Relaxed structures: R-3m Pt2Te3(0001) on Im-3m W(110)

4 cells of Pt2Te3(0001) on 8 of W(110), with [10-10] along [3-31]; the film is strained by +3.4% and −2.1% in the plane and −0.4% along its normal. The learned potential PET-MAD placed the film on the substrate, for up to three pairs of terminations. DFT then relaxed up to 6 Å on each side of the interface, with the rest of the substrate held and the rest of the film rigid, and the same atoms of each slab alone.

The interface (16 Pt, 24 Te and 48 W atoms), relaxed in r2SCAN+rVV10:
88
Lattice="-4.5594 5.1584 0 -6.3832 -5.1584 0 0 0 43.2" pbc="T T F"
W -5.47 -3.866 7.519
W -9.118 -1.287 7.519
W -6.382 -1.287 7.519
W -3.647 -1.287 7.519
W -7.294 1.292 7.519
W -4.559 1.292 7.519
W -1.823 1.292 7.519
W -5.47 3.871 7.519
W -6.382 -5.157 9.671
W -7.294 -2.578 9.671
W -4.558 -2.578 9.671
W -8.206 0.001 9.671
W -5.47 0.001 9.671
W -2.734 0.001 9.671
W -6.382 2.58 9.671
W -3.646 2.58 9.671
W -5.471 -3.869 11.899
W -9.119 -1.29 11.899
W -6.383 -1.29 11.899
W -3.647 -1.29 11.899
W -7.295 1.29 11.899
W -4.559 1.29 11.899
W -1.824 1.29 11.899
W -5.471 3.869 11.899
W -7.3 -2.577 14.14
W -4.561 -2.58 14.13
W -8.204 0 14.135
W -5.476 0.002 14.131
W -2.734 0.003 14.134
W -0.003 0.001 14.139
W -6.384 2.583 14.132
W -3.644 2.578 14.138
W -3.653 -1.283 16.35
W -5.473 -3.872 16.365
W -9.117 -1.285 16.384
W -6.386 -1.304 16.383
W -7.295 1.299 16.36
W -4.569 1.286 16.356
W -1.819 1.291 16.39
W -5.469 3.874 16.372
W -8.198 0.017 18.54
W -7.296 -2.568 18.599
W -4.568 -2.569 18.552
W -10.934 0 18.591
W -5.462 0.015 18.581
W -2.749 -0.002 18.551
W -6.402 2.576 18.555
W -3.652 2.564 18.55
Te -8.994 -1.348 20.836
Te -1.565 0.09 20.998
Te -5.858 1.382 21.047
Te -4.994 -2.437 21.201
Pt -7.335 -2.903 22.457
Pt -8.11 0.941 22.535
Pt -4.193 -0.318 22.579
Pt -4.837 3.483 22.559
Te -3.253 1.807 23.841
Te -5.808 -4.67 23.884
Te -2.639 -2.015 23.867
Te -6.605 -0.759 23.881
Te -4.978 -2.448 26.512
Te -8.854 -1.158 26.512
Te -1.787 0.132 26.512
Te -5.662 1.421 26.512
Pt -7.284 -2.873 27.699
Pt -4.093 -0.294 27.699
Pt -7.968 0.996 27.699
Pt -4.777 3.575 27.699
Pt -5.733 -4.59 29.162
Pt -2.542 -2.011 29.162
Pt -6.417 -0.721 29.162
Pt -3.226 1.858 29.162
Te -4.85 -2.437 30.349
Te -8.725 -1.147 30.349
Te -1.658 0.143 30.349
Te -5.534 1.432 30.349
Te -7.161 -2.873 33.038
Te -3.97 -0.294 33.038
Te -7.845 0.996 33.038
Te -4.654 3.575 33.038
Pt -6.286 -0.721 34.403
Pt -10.162 0.569 34.403
Pt -3.095 1.858 34.403
Pt -6.97 3.148 34.403
Te -4.723 -2.437 35.787
Te -8.598 -1.148 35.787
Te -1.531 0.142 35.787
Te -5.407 1.432 35.787

The strained slab of R-3m Pt2Te3(0001) alone (16 Pt and 24 Te atoms), relaxed in r2SCAN+rVV10:
40
Lattice="-4.5594 5.1584 0 -6.3832 -5.1584 0 0 0 28" pbc="T T F"
Te -5.043 -2.513 6.665
Te -8.919 -1.223 6.665
Te -1.852 0.066 6.665
Te -5.727 1.356 6.665
Pt -7.366 -2.936 8.037
Pt -4.174 -0.357 8.037
Pt -8.05 0.933 8.037
Pt -4.858 3.513 8.037
Te -5.811 -4.655 9.394
Te -2.619 -2.076 9.394
Te -6.495 -0.786 9.394
Te -3.304 1.793 9.394
Te -4.918 -2.475 12.082
Te -8.794 -1.186 12.082
Te -1.727 0.104 12.082
Te -5.602 1.393 12.082
Pt -7.224 -2.901 13.269
Pt -4.033 -0.322 13.269
Pt -7.908 0.968 13.269
Pt -4.717 3.547 13.269
Pt -6.358 -0.749 14.732
Pt -10.233 0.541 14.732
Pt -3.166 1.83 14.732
Pt -7.041 3.12 14.732
Te -4.79 -2.464 15.919
Te -8.666 -1.175 15.919
Te -1.599 0.115 15.919
Te -5.474 1.404 15.919
Te -7.101 -2.901 18.608
Te -3.91 -0.321 18.608
Te -7.785 0.968 18.608
Te -4.594 3.547 18.608
Pt -6.227 -0.749 19.973
Pt -10.102 0.541 19.973
Pt -3.035 1.831 19.973
Pt -6.911 3.12 19.973
Te -4.663 -2.465 21.357
Te -8.539 -1.175 21.357
Te -1.472 0.114 21.357
Te -5.347 1.404 21.357
